Relaxed structures from a DFT study of Zn on Sn's site in free-standing monolayer 1T-SnS2

They can include metastable forms and reference structures, such as a clean host or a free molecule. Learned potentials proposed many of the starting structures, and made any amorphous part.

A slab (S72Sn35Zn, charge -1, net moment 1 μB), relaxed in HSE06:
108
Lattice="21.9573 0 0 -10.9787 19.0156 0 0 0 19" pbc="T T F"
S 1.869 1.07 7.95
S 5.523 1.061 7.99
S 9.173 1.059 8.031
S -0.033 4.236 7.992
S 7.338 4.237 8.019
S 10.994 4.229 8.049
S 3.685 4.258 7.976
S -1.84 7.397 8.034
S 1.828 7.405 8.014
S 5.499 7.414 8.027
S 9.158 7.408 8.047
S -3.663 10.564 8.039
S -0.003 10.567 8.034
S 3.659 10.572 8.044
S 14.634 10.571 8.049
S -5.493 13.73 8.03
S -1.829 13.732 8.034
S -7.325 16.882 7.995
S -3.651 16.899 8.014
S 0.008 16.902 8.045
S 16.515 1.036 8.126
S 12.834 1.053 8.068
S 14.652 4.216 8.073
S 18.291 4.213 8.064
S 12.814 7.399 8.055
S 16.468 7.393 8.052
S 7.322 10.583 8.062
S 10.976 10.581 8.066
S 1.83 13.736 8.053
S 5.485 13.743 8.078
S 12.792 13.746 8.061
S 9.143 13.77 8.107
S 3.665 16.9 8.083
S 7.304 16.909 8.117
S 10.946 16.934 8.11
S 20.171 1.019 8.157
Sn 3.598 0.021 9.398
Sn 1.827 3.105 9.36
Sn 5.481 3.162 9.44
Sn 7.303 0.007 9.458
Sn 10.98 0.001 9.495
Sn -1.819 3.15 9.502
Sn 9.149 3.17 9.481
Sn 12.816 3.167 9.512
Sn 16.484 3.152 9.541
Sn -3.654 6.33 9.499
Sn 0.007 6.317 9.457
Sn 3.657 6.321 9.455
Sn 7.318 6.34 9.478
Sn 10.981 6.342 9.498
Sn 14.643 6.337 9.507
Sn -5.492 9.514 9.494
Sn -1.829 9.504 9.484
Sn 1.829 9.501 9.479
Sn 5.489 9.508 9.493
Sn 9.15 9.52 9.507
Sn 12.806 9.521 9.503
Sn -7.333 12.701 9.493
Sn -3.668 12.686 9.482
Sn -0.003 12.678 9.489
Sn 3.661 12.679 9.507
Sn 7.322 12.694 9.53
Sn 10.972 12.708 9.528
Sn 1.83 15.849 9.51
Sn -9.18 15.902 9.499
Sn -5.512 15.869 9.46
Sn -1.839 15.853 9.479
Sn 3.678 19.01 9.539
Zn 11.005 18.958 9.508
Sn 5.501 15.852 9.552
Sn 9.162 15.909 9.597
Sn 7.379 18.988 9.636
S 0.013 2.06 10.85
S 3.666 2.13 10.878
S 7.316 2.121 10.912
S 10.973 2.117 10.945
S 1.825 5.231 10.871
S -1.814 5.284 10.936
S 5.491 5.277 10.908
S 9.148 5.284 10.935
S 0.002 8.438 10.92
S 3.652 8.43 10.923
S 7.318 8.445 10.942
S -3.658 8.454 10.94
S 14.64 8.457 10.948
S -5.492 11.629 10.937
S -1.836 11.62 10.932
S 1.82 11.61 10.939
S -7.318 14.809 10.928
S -3.671 14.801 10.92
S -0.015 14.789 10.94
S -9.157 18.002 10.89
S -5.515 17.982 10.883
S -1.846 17.966 10.925
S 14.628 2.12 10.981
S 18.304 2.147 11.01
S 12.807 5.288 10.955
S 16.47 5.294 10.962
S 10.981 8.451 10.952
S 5.477 11.602 10.958
S 9.15 11.611 10.973
S 12.815 11.622 10.956
S 3.641 14.779 10.97
S 7.299 14.761 11.001
S 11 14.782 10.998
S 1.808 17.96 10.962
S 5.45 17.953 11.018
S 9.119 17.929 11.05

A slab (S72Sn35Zn, charge -2), relaxed in r2SCAN+rVV10:
108
Lattice="21.931 0 0 -10.9655 18.9928 0 0 0 19" pbc="T T F"
S 5.484 1.046 8.036
S 9.141 1.046 8.032
S 12.794 1.044 8.039
S 16.448 1.043 8.048
S 1.831 1.054 8.025
S 20.098 1.052 8.032
S -0.001 4.237 8.002
S 3.65 4.225 8.033
S 7.307 4.219 8.024
S 10.967 4.216 8.023
S 14.625 4.216 8.029
S 18.281 4.222 8.036
S -1.824 7.4 8.029
S 1.824 7.401 8.03
S 5.478 7.394 8.031
S 9.136 7.392 8.025
S 12.796 7.39 8.025
S 16.453 7.392 8.031
S -3.649 10.557 8.043
S 0.001 10.559 8.049
S 3.65 10.559 8.048
S 7.305 10.559 8.044
S 10.965 10.561 8.041
S 14.626 10.557 8.04
S -5.473 13.714 8.041
S -7.298 16.87 8.016
S -3.646 16.87 8.036
S 0.003 16.873 8.049
S 3.649 16.871 8.049
S 7.295 16.87 8.027
S 10.963 16.876 8.044
S -1.822 13.714 8.052
S 1.825 13.715 8.057
S 5.472 13.716 8.052
S 9.132 13.721 8.06
S 12.797 13.72 8.055
Zn 0 -0.001 9.502
Sn 3.557 0 9.493
Sn 7.281 0 9.494
Sn 10.966 0 9.503
Sn 14.651 -0.001 9.508
Sn 18.374 0 9.504
Sn -1.778 3.08 9.489
Sn 1.778 3.079 9.486
Sn 5.451 3.146 9.488
Sn 16.481 3.147 9.495
Sn 9.128 3.16 9.486
Sn 12.803 3.16 9.49
Sn -3.64 6.305 9.491
Sn 0 6.293 9.489
Sn 3.64 6.305 9.491
Sn 7.301 6.325 9.485
Sn 10.966 6.331 9.482
Sn 14.63 6.324 9.487
Sn -5.482 9.496 9.5
Sn -1.827 9.485 9.506
Sn 1.827 9.485 9.508
Sn 5.483 9.496 9.504
Sn 9.139 9.508 9.497
Sn 12.793 9.508 9.496
Sn -7.325 12.688 9.508
Sn -3.664 12.668 9.512
Sn 0 12.662 9.519
Sn 3.665 12.668 9.52
Sn 7.325 12.688 9.515
Sn 10.966 12.699 9.514
Sn -5.515 15.846 9.501
Sn -1.837 15.832 9.512
Sn 1.838 15.832 9.519
Sn 5.515 15.846 9.516
Sn -9.187 15.912 9.508
Sn 9.187 15.913 9.514
S -1.832 5.271 10.944
S 1.833 5.269 10.943
S 9.142 5.278 10.947
S 12.789 5.278 10.949
S 0.002 2.116 10.954
S 3.669 2.12 10.973
S 7.316 2.12 10.955
S 10.964 2.12 10.956
S 14.614 2.123 10.964
S 18.264 2.122 10.981
S 5.494 5.276 10.954
S 16.439 5.278 10.957
S -3.661 8.435 10.96
S 0 8.431 10.963
S 3.661 8.433 10.963
S 7.316 8.433 10.958
S 10.966 8.432 10.954
S 14.616 8.435 10.957
S -5.487 11.6 10.968
S -1.831 11.602 10.975
S 1.829 11.601 10.979
S 5.488 11.598 10.975
S 9.143 11.592 10.976
S 12.791 11.593 10.972
S -7.315 14.77 10.961
S -3.661 14.776 10.97
S -0.002 14.775 10.98
S 3.659 14.775 10.981
S 7.317 14.769 10.971
S 10.968 14.758 10.998
S -9.131 17.94 10.965
S -5.483 17.948 10.951
S -1.83 17.947 10.965
S 1.826 17.947 10.972
S 5.484 17.948 10.965
S 9.134 17.939 10.973

A slab (S72Sn35Zn, charge -2), relaxed in HSE06:
108
Lattice="21.9573 0 0 -10.9787 19.0156 0 0 0 19" pbc="T T F"
S 1.849 1.065 8.042
S 20.109 1.065 8.044
S 0 4.243 8.023
S -1.828 7.406 8.043
S 1.829 7.406 8.044
S -7.304 16.892 8.03
S -3.651 16.895 8.05
S 7.303 16.892 8.033
S 10.978 16.879 8.048
S 16.463 1.05 8.062
S 5.494 1.05 8.061
S 9.152 1.052 8.055
S 12.806 1.051 8.056
S 3.658 4.231 8.058
S 7.318 4.225 8.056
S 10.979 4.223 8.054
S 14.64 4.224 8.055
S 18.299 4.23 8.058
S 5.488 7.4 8.055
S 9.147 7.397 8.056
S 12.81 7.397 8.055
S 16.469 7.399 8.052
S -3.656 10.567 8.052
S 0.001 10.57 8.054
S 3.657 10.567 8.056
S 7.315 10.565 8.061
S 10.978 10.567 8.062
S 14.641 10.565 8.057
S -5.48 13.729 8.051
S -1.825 13.731 8.056
S 1.826 13.731 8.058
S 5.48 13.729 8.055
S 9.142 13.731 8.069
S 12.814 13.731 8.067
S 0.001 16.897 8.056
S 3.652 16.894 8.052
Zn 0 0 9.5
Sn 3.565 0 9.499
Sn 7.291 0 9.501
Sn 10.979 0 9.503
Sn 14.666 0 9.503
Sn 18.392 0 9.502
Sn -1.783 3.087 9.497
Sn 1.783 3.087 9.496
Sn 5.458 3.151 9.502
Sn 9.14 3.164 9.501
Sn 12.818 3.164 9.501
Sn 16.499 3.151 9.502
Sn -3.646 6.314 9.496
Sn 0 6.302 9.49
Sn 3.646 6.314 9.498
Sn 7.31 6.332 9.501
Sn 10.979 6.338 9.499
Sn 14.647 6.332 9.5
Sn -5.489 9.507 9.501
Sn -1.829 9.497 9.499
Sn 1.829 9.496 9.501
Sn 5.489 9.507 9.504
Sn 9.15 9.518 9.506
Sn 12.808 9.518 9.504
Sn -7.333 12.701 9.505
Sn -3.668 12.682 9.503
Sn 0 12.676 9.507
Sn 3.668 12.682 9.507
Sn 7.333 12.701 9.508
Sn 10.979 12.713 9.511
Sn -9.196 15.927 9.503
Sn -5.52 15.864 9.499
Sn -1.839 15.85 9.504
Sn 1.839 15.85 9.506
Sn 5.52 15.864 9.502
Sn 9.196 15.927 9.504
S -1.835 5.283 10.933
S 1.835 5.282 10.934
S 9.153 5.284 10.949
S 12.805 5.284 10.948
S -3.663 8.449 10.944
S -0.001 8.446 10.942
S 3.663 8.449 10.947
S -5.491 11.615 10.949
S -1.832 11.617 10.95
S -7.321 14.784 10.942
S -3.662 14.791 10.948
S 7.321 14.784 10.945
S -5.486 17.965 10.939
S -1.828 17.963 10.949
S 5.486 17.965 10.942
S 0 2.135 10.952
S 3.675 2.122 10.969
S 7.326 2.12 10.953
S 10.979 2.118 10.95
S 14.631 2.12 10.953
S 18.283 2.123 10.97
S 5.498 5.285 10.952
S 16.459 5.285 10.951
S 7.323 8.447 10.953
S 10.979 8.445 10.952
S 14.635 8.448 10.95
S 1.831 11.617 10.951
S 5.491 11.615 10.953
S 9.151 11.609 10.961
S 12.807 11.609 10.958
S -0.001 14.791 10.953
S 3.662 14.791 10.951
S 10.979 14.773 10.977
S -9.129 17.949 10.956
S 9.13 17.949 10.958
S 1.828 17.964 10.95

A slab (S72Sn35Zn, charge +2, net moment 2 μB), relaxed in HSE06:
108
Lattice="21.9573 0 0 -10.9787 19.0156 0 0 0 19" pbc="T T F"
S 1.846 1.172 7.602
S 19.952 1.113 7.719
S -0.062 4.298 7.76
S 5.584 1.01 7.896
S 16.409 1.042 7.897
S 9.21 1.07 7.905
S 7.341 4.22 7.918
S 10.982 4.223 7.946
S 14.614 4.22 7.934
S 3.688 4.261 7.851
S 18.237 4.259 7.873
S -1.877 7.433 7.891
S 1.816 7.429 7.881
S 5.494 7.407 7.927
S 16.433 7.401 7.936
S -0.029 10.589 7.942
S 12.766 13.652 7.923
S 12.806 1.044 7.955
S 9.143 7.384 7.959
S 12.791 7.38 7.956
S 10.953 10.542 7.983
S 14.613 10.542 7.958
S -3.699 10.58 7.958
S 3.648 10.578 7.951
S 7.315 10.567 7.978
S -5.538 13.736 7.995
S -1.868 13.75 7.992
S 1.808 13.739 7.979
S 5.486 13.724 7.991
S 9.155 13.745 8.04
S 7.355 16.826 7.975
S -3.717 16.906 8.05
S -0.028 16.897 7.997
S 3.649 16.889 7.974
S -7.359 16.897 8.084
S 11.018 17.094 8.419
Zn -0.076 0.41 8.785
Sn 3.562 0.219 8.963
Sn 20.092 3.16 9.246
Sn 1.732 3.27 9.179
Sn 7.48 0.048 9.33
Sn 18.298 0.015 9.266
Sn 5.507 3.252 9.338
Sn -0.041 6.37 9.298
Sn 3.634 6.373 9.337
Sn 9.179 3.192 9.392
Sn 12.82 3.164 9.404
Sn 16.462 3.162 9.358
Sn 10.976 6.326 9.416
Sn 14.632 6.318 9.402
Sn 18.278 6.329 9.359
Sn 7.31 6.356 9.395
Sn -1.847 9.503 9.385
Sn 1.807 9.514 9.376
Sn 5.463 9.505 9.404
Sn 9.12 9.475 9.433
Sn 12.789 9.46 9.421
Sn 16.455 9.472 9.411
Sn -3.66 12.638 9.437
Sn 14.623 12.588 9.424
Sn -0.009 12.665 9.425
Sn 3.638 12.669 9.428
Sn 12.752 15.606 9.366
Sn 1.831 15.833 9.437
Sn 5.468 15.837 9.429
Sn 0.057 19.011 9.422
Sn 3.673 19.013 9.406
Sn 7.277 12.642 9.456
Sn 10.918 12.59 9.472
Sn -5.494 15.759 9.472
Sn -1.814 15.818 9.468
Sn 9.061 15.777 9.563
S 0.036 2.018 10.539
S 3.598 2.196 10.668
S -1.821 5.246 10.745
S 1.796 5.275 10.73
S 7.268 2.074 10.802
S 14.648 2.106 10.846
S 18.32 2.09 10.76
S 5.464 5.285 10.819
S 16.469 5.262 10.83
S -3.667 8.433 10.839
S -0.018 8.433 10.81
S 3.63 8.434 10.83
S 5.553 17.966 10.828
S 9.164 17.955 10.828
S 10.961 2.102 10.855
S 9.119 5.262 10.855
S 12.798 5.265 10.861
S 7.288 8.433 10.869
S 10.959 8.427 10.878
S 14.626 8.433 10.865
S -5.513 11.612 10.881
S -1.843 11.602 10.873
S 1.81 11.603 10.866
S 5.454 11.59 10.888
S 9.11 11.578 10.916
S 12.795 11.592 10.88
S 10.985 14.727 10.937
S -7.407 14.795 10.895
S -3.673 14.759 10.918
S -0.007 14.777 10.901
S 3.647 14.782 10.888
S -1.85 17.968 10.882
S 1.844 17.952 10.883
S 7.255 14.735 10.951
S -5.344 17.7 11.275
S -7.188 18.425 11.398

A slab (S72Sn35Zn, charge +1, net moment 1 μB), relaxed in HSE06:
108
Lattice="21.9573 0 0 -10.9787 19.0156 0 0 0 19" pbc="T T F"
S 19.904 1.161 7.841
S 2.037 1.069 7.854
S -10.639 18.962 7.909
S 9.15 1.048 8.019
S 16.439 1.038 7.993
S 12.799 1.052 8
S 0.021 4.202 7.992
S 3.664 4.181 8.033
S 7.322 4.213 8.023
S 10.977 4.228 8.012
S 14.63 4.228 8.003
S 18.28 4.235 7.992
S -1.828 7.386 7.993
S 1.84 7.375 8.001
S 5.5 7.384 8.015
S 9.157 7.409 8.027
S 12.805 7.414 8.028
S 16.457 7.404 8.013
S 0.007 10.549 8.005
S -3.663 10.561 8.027
S 3.673 10.555 8.017
S 7.342 10.585 8.048
S -1.831 13.718 8.025
S 1.84 13.715 8.01
S -3.66 16.886 8.048
S 0.001 16.893 8.003
S 3.66 16.885 8.001
S 5.496 1.017 8.065
S 10.987 10.617 8.074
S 14.627 10.594 8.063
S -5.499 13.734 8.106
S 5.515 13.728 8.071
S 7.382 16.828 8.104
S 9.178 13.847 8.187
S 12.812 13.86 8.219
S -7.361 16.833 8.189
Sn 18.298 0.016 9.433
Sn 20.131 3.138 9.418
Sn 16.466 3.167 9.444
Sn -0.005 6.322 9.442
Sn 7.36 -0.002 9.496
Sn 10.991 -0.001 9.459
Sn 14.627 0.005 9.452
Sn 1.81 3.18 9.509
Sn 5.505 3.163 9.487
Sn 9.161 3.169 9.47
Sn 12.811 3.169 9.457
Sn 3.661 6.324 9.462
Sn 7.326 6.33 9.47
Sn 10.984 6.334 9.47
Sn 14.641 6.331 9.466
Sn 18.3 6.321 9.451
Sn -5.472 9.481 9.484
Sn -1.82 9.482 9.455
Sn 1.83 9.483 9.455
Sn 5.481 9.482 9.474
Sn 9.156 9.501 9.497
Sn 12.813 9.499 9.504
Sn -3.627 12.646 9.5
Sn 7.285 12.631 9.544
Sn 0.009 12.654 9.459
Sn 3.645 12.653 9.481
Sn -1.797 15.83 9.473
Sn 1.82 15.834 9.452
Sn 5.419 15.846 9.495
Sn -7.273 12.627 9.57
Sn 10.99 12.679 9.569
Sn -5.398 15.827 9.557
Sn -7.258 18.989 9.587
Sn 8.918 15.763 9.814
Sn -8.905 15.765 9.88
Zn -10.943 18.978 10.248
S 3.662 2.113 10.948
S 7.335 2.112 10.936
S 10.988 2.11 10.913
S 14.641 2.112 10.903
S 18.297 2.104 10.896
S -0.003 2.172 10.917
S -1.828 5.257 10.88
S 1.834 5.289 10.918
S 5.494 5.279 10.922
S 9.154 5.283 10.921
S 12.809 5.281 10.915
S 16.467 5.272 10.907
S -3.643 8.424 10.914
S 0.005 8.427 10.903
S 3.657 8.432 10.915
S 7.319 8.449 10.927
S 14.645 8.445 10.934
S 10.98 8.454 10.941
S -1.804 11.59 10.925
S 1.827 11.594 10.918
S 0.017 14.77 10.915
S 3.626 14.774 10.932
S -1.797 17.945 10.925
S 1.837 17.948 10.902
S 5.486 17.959 10.902
S -5.444 11.572 10.972
S 5.461 11.58 10.953
S 9.145 11.628 10.983
S 12.819 11.621 10.998
S -3.592 14.761 10.968
S 10.977 14.883 11.018
S -5.421 17.94 10.994
S 9.082 17.937 10.96
S 7.166 14.701 11.109
S -9.033 17.931 11.079
S -7.147 14.685 11.159

A slab (S72Sn35Zn, charge +1, net moment 1 μB), relaxed in HSE06:
108
Lattice="21.9573 0 0 -10.9787 19.0156 0 0 0 19" pbc="T T F"
S 1.918 1.13 7.609
S 19.896 1.147 7.73
S -0.046 4.306 7.696
S 3.707 4.299 7.755
S -1.877 7.44 7.8
S 1.835 7.463 7.77
S 7.338 4.198 7.922
S 14.606 4.196 7.95
S 18.219 4.266 7.851
S 5.529 7.432 7.858
S 16.419 7.399 7.898
S -3.69 10.575 7.892
S -0.003 10.61 7.853
S 3.687 10.616 7.895
S -1.831 13.75 7.945
S 5.545 0.972 7.991
S 9.149 1.028 8.013
S 12.799 1.027 8.013
S 16.431 1.01 7.97
S 10.966 4.192 7.979
S 9.16 7.385 7.951
S 12.786 7.375 7.966
S 7.348 10.592 7.976
S 10.974 10.572 8.04
S 14.601 10.553 7.98
S -5.524 13.71 8.005
S 1.851 13.764 7.96
S 5.538 13.759 8.05
S 0.001 16.907 8.024
S 3.701 16.895 8.035
S -7.321 16.855 8.12
S -3.672 16.897 8.079
S 12.776 13.734 8.162
S 9.186 13.775 8.177
S 7.492 16.798 8.178
Zn -0.052 0.63 8.667
Sn 3.543 0.171 9.136
Sn 1.788 3.312 9.141
Sn -1.86 3.226 9.226
Sn -0.021 6.392 9.192
Sn 3.646 6.387 9.231
Sn 5.464 3.244 9.33
Sn 18.281 6.351 9.305
Sn -1.829 9.508 9.291
Sn 1.824 9.526 9.28
Sn 18.33 0.043 9.378
Sn 9.142 3.163 9.439
Sn 12.804 3.151 9.438
Sn 16.463 3.17 9.379
Sn 7.309 6.343 9.36
Sn 10.97 6.307 9.421
Sn 14.631 6.312 9.395
Sn 5.477 9.502 9.354
Sn 9.139 9.467 9.441
Sn 16.468 9.468 9.375
Sn -3.634 12.625 9.391
Sn 0.006 12.668 9.365
Sn 3.654 12.673 9.415
Sn 7.381 0.009 9.49
Sn 14.649 -0.001 9.474
Sn 12.8 9.452 9.453
Sn 7.291 12.61 9.515
Sn 14.654 12.575 9.497
Sn -5.448 15.73 9.494
Sn -1.808 15.807 9.466
Sn 1.837 15.836 9.456
Sn 5.474 15.842 9.533
Sn 0.019 19.003 9.483
Sn 10.973 12.596 9.593
S 10.806 17.629 9.738
Sn -9.023 15.675 9.781
Sn 9.018 15.661 9.842
S 0.018 2.158 10.515
S 3.55 2.291 10.642
S 1.795 5.354 10.644
S -1.813 5.312 10.686
S -0.003 8.448 10.709
S 3.629 8.441 10.743
S 18.332 2.158 10.794
S 5.447 5.325 10.763
S 16.482 5.282 10.813
S -3.637 8.431 10.774
S 7.282 8.424 10.836
S -1.807 11.568 10.804
S 1.816 11.589 10.808
S 7.246 2.128 10.864
S 10.96 2.105 10.905
S 14.653 2.121 10.884
S 9.11 5.273 10.856
S 12.803 5.263 10.869
S 10.962 8.4 10.89
S 14.651 8.408 10.858
S -5.444 11.536 10.87
S 5.441 11.556 10.885
S -3.598 14.675 10.904
S 0.013 14.75 10.885
S 3.633 14.763 10.923
S -1.834 17.929 10.947
S 1.845 17.942 10.925
S 5.553 17.977 10.914
S 9.107 11.531 10.965
S 12.83 11.525 10.968
S 9.178 17.999 11.032
S -7.193 14.602 11.067
S 7.169 14.66 11.113
S 10.902 14.637 11.162
S -5.33 17.641 11.194
S -7.299 18.128 11.391

A slab (S72Sn35Zn, charge +1, net moment 1 μB), relaxed in HSE06:
108
Lattice="21.9573 0 0 -10.9787 19.0156 0 0 0 19" pbc="T T F"
S 1.877 1.181 7.632
S 19.947 1.13 7.806
S 5.568 0.999 7.919
S -0.027 4.311 7.858
S 3.699 4.308 7.883
S 16.428 1.044 8.039
S 9.271 1.092 7.967
S 7.364 4.241 7.991
S 18.258 4.276 7.991
S -1.85 7.456 8.024
S 1.834 7.469 7.996
S 5.521 7.451 8.035
S 12.826 1.047 8.099
S 11.008 4.245 8.061
S 14.636 4.234 8.064
S 9.168 7.418 8.091
S 12.812 7.405 8.103
S 16.456 7.422 8.079
S -3.67 10.607 8.135
S -0.011 10.625 8.114
S 3.669 10.614 8.114
S 7.343 10.606 8.147
S 14.629 10.563 8.133
S -7.326 16.802 8.133
S 7.383 16.825 8.148
S 3.659 16.895 8.149
S 10.981 10.59 8.171
S 5.509 13.743 8.179
S -5.501 13.76 8.217
S -1.86 13.777 8.205
S 1.819 13.759 8.171
S 12.783 13.766 8.232
S -0.032 16.9 8.18
S 9.192 13.774 8.252
S -3.767 16.895 8.261
S 11.065 17.1 8.621
Zn -0.044 0.425 8.803
Sn 3.525 0.126 9.057
Sn 1.803 3.228 9.249
Sn 7.492 0.107 9.313
Sn -1.817 3.165 9.338
Sn 18.343 0.023 9.402
Sn 5.482 3.223 9.351
Sn -0.003 6.361 9.405
Sn 3.657 6.373 9.416
Sn 9.179 3.21 9.477
Sn 12.837 3.177 9.528
Sn 16.493 3.17 9.481
Sn -3.646 6.336 9.485
Sn 10.989 6.341 9.542
Sn 14.655 6.33 9.539
Sn 7.319 6.362 9.492
Sn -1.827 9.515 9.542
Sn 1.828 9.528 9.525
Sn 11.039 0.009 9.568
Sn 14.674 0.012 9.559
Sn -5.475 9.485 9.572
Sn 5.488 9.524 9.551
Sn 9.151 9.506 9.591
Sn 12.804 9.477 9.589
Sn 14.63 12.599 9.616
Sn -3.665 12.666 9.647
Sn -0.002 12.69 9.621
Sn 3.66 12.69 9.612
Sn 7.316 12.671 9.648
Sn 1.838 15.853 9.623
Sn 5.499 15.86 9.606
Sn 10.986 12.654 9.692
Sn -5.558 15.781 9.746
Sn -1.837 15.85 9.681
Sn -9.075 15.773 9.774
Sn 9.117 15.804 9.765
S 0.069 2.01 10.597
S 3.657 2.094 10.668
S 7.267 2.07 10.841
S 1.839 5.254 10.806
S 18.359 2.111 10.873
S -1.785 5.241 10.854
S 5.477 5.261 10.874
S 0.011 8.423 10.942
S 3.654 8.424 10.949
S 10.959 2.13 10.965
S 14.667 2.13 10.978
S 9.122 5.262 10.959
S 12.812 5.27 10.987
S 16.496 5.264 10.955
S -3.635 8.415 10.986
S 7.307 8.43 10.997
S 10.968 8.414 11.029
S 14.648 8.421 11.016
S 1.831 11.61 11.038
S -1.9 18.046 10.995
S 1.85 17.985 11.044
S 5.573 17.999 10.98
S 9.213 18.006 10.954
S 12.811 11.547 11.085
S -5.483 11.565 11.065
S -1.825 11.607 11.056
S 5.477 11.599 11.057
S 9.14 11.596 11.096
S -3.673 14.802 11.137
S 0.004 14.809 11.094
S 3.667 14.806 11.066
S 7.278 14.765 11.135
S -7.332 14.59 11.169
S 11.007 14.777 11.19
S -8.132 17.918 11.202
S -6.069 17.709 11.368

A slab (S72Sn35Zn, net moment 2 μB), relaxed in HSE06:
108
Lattice="21.9573 0 0 -10.9787 19.0156 0 0 0 19" pbc="T T F"
S 5.477 1.053 8.05
S 9.144 1.051 8.049
S 12.811 1.052 8.046
S 16.482 1.054 8.045
S 0 4.231 8.049
S 3.652 4.218 8.048
S 7.313 4.222 8.046
S 10.976 4.223 8.039
S 14.641 4.223 8.04
S 18.306 4.216 8.045
S 5.483 7.393 8.048
S 9.146 7.394 8.039
S 12.809 7.395 8.038
S 16.474 7.394 8.046
S 7.317 10.568 8.045
S 10.978 10.568 8.039
S 14.641 10.57 8.046
S 9.152 13.745 8.042
S 12.805 13.746 8.045
S -7.314 16.901 8.05
S 7.317 16.903 8.046
S 1.791 1.034 8.087
S 20.172 1.032 8.092
S -1.827 7.395 8.058
S 1.828 7.396 8.058
S -3.657 10.566 8.06
S 0 10.564 8.063
S 3.656 10.565 8.057
S -5.488 13.736 8.058
S -1.829 13.733 8.063
S 1.829 13.733 8.06
S 5.489 13.735 8.052
S -3.659 16.901 8.059
S 0 16.899 8.058
S 3.66 16.902 8.053
S 10.979 16.949 8.084
Sn 3.639 -0.002 9.502
Sn 7.311 -0.001 9.504
Sn 10.979 0 9.5
Sn 14.646 0 9.497
Sn 18.317 0 9.503
Sn -1.821 3.154 9.499
Sn 1.82 3.152 9.496
Sn 5.481 3.164 9.499
Sn 9.146 3.168 9.492
Sn 12.809 3.169 9.488
Sn 16.472 3.165 9.493
Sn -3.656 6.332 9.5
Sn 0.002 6.332 9.506
Sn 3.656 6.332 9.503
Sn 7.317 6.336 9.492
Sn 10.978 6.338 9.486
Sn 14.639 6.337 9.488
Sn -5.49 9.508 9.5
Sn -1.829 9.506 9.512
Sn 1.83 9.507 9.511
Sn 5.49 9.508 9.5
Sn 9.149 9.508 9.488
Sn 12.808 9.51 9.487
Sn -7.324 12.685 9.5
Sn -3.661 12.679 9.513
Sn 0.001 12.677 9.514
Sn 3.662 12.679 9.508
Sn 7.324 12.683 9.495
Sn 10.977 12.684 9.492
Sn -1.831 15.846 9.512
Sn 1.833 15.847 9.508
Sn -9.16 15.864 9.498
Sn -5.495 15.851 9.507
Sn 5.498 15.851 9.5
Sn 9.16 15.864 9.497
Zn -10.972 19.004 9.489
S 0 2.059 10.904
S 7.318 2.114 10.947
S 10.979 2.116 10.942
S 14.638 2.114 10.942
S 5.49 5.281 10.946
S 9.15 5.282 10.94
S 12.808 5.283 10.937
S 16.467 5.28 10.941
S 7.322 8.45 10.942
S 14.635 8.45 10.94
S 10.979 8.451 10.937
S 9.15 11.62 10.941
S 12.805 11.621 10.941
S 7.328 14.799 10.949
S 10.977 14.785 10.948
S -9.192 17.984 10.91
S 9.19 17.982 10.909
S 3.66 2.115 10.953
S 18.294 2.116 10.95
S -1.826 5.269 10.954
S 1.825 5.268 10.955
S -3.662 8.445 10.954
S 0 8.447 10.96
S 3.662 8.447 10.954
S -5.496 11.621 10.954
S -1.831 11.62 10.962
S 1.833 11.621 10.961
S 5.496 11.622 10.95
S -7.329 14.8 10.953
S -3.663 14.792 10.96
S 0.002 14.792 10.961
S 3.666 14.793 10.954
S -5.501 17.961 10.957
S -1.832 17.963 10.955
S 1.834 17.964 10.951
S 5.5 17.961 10.952
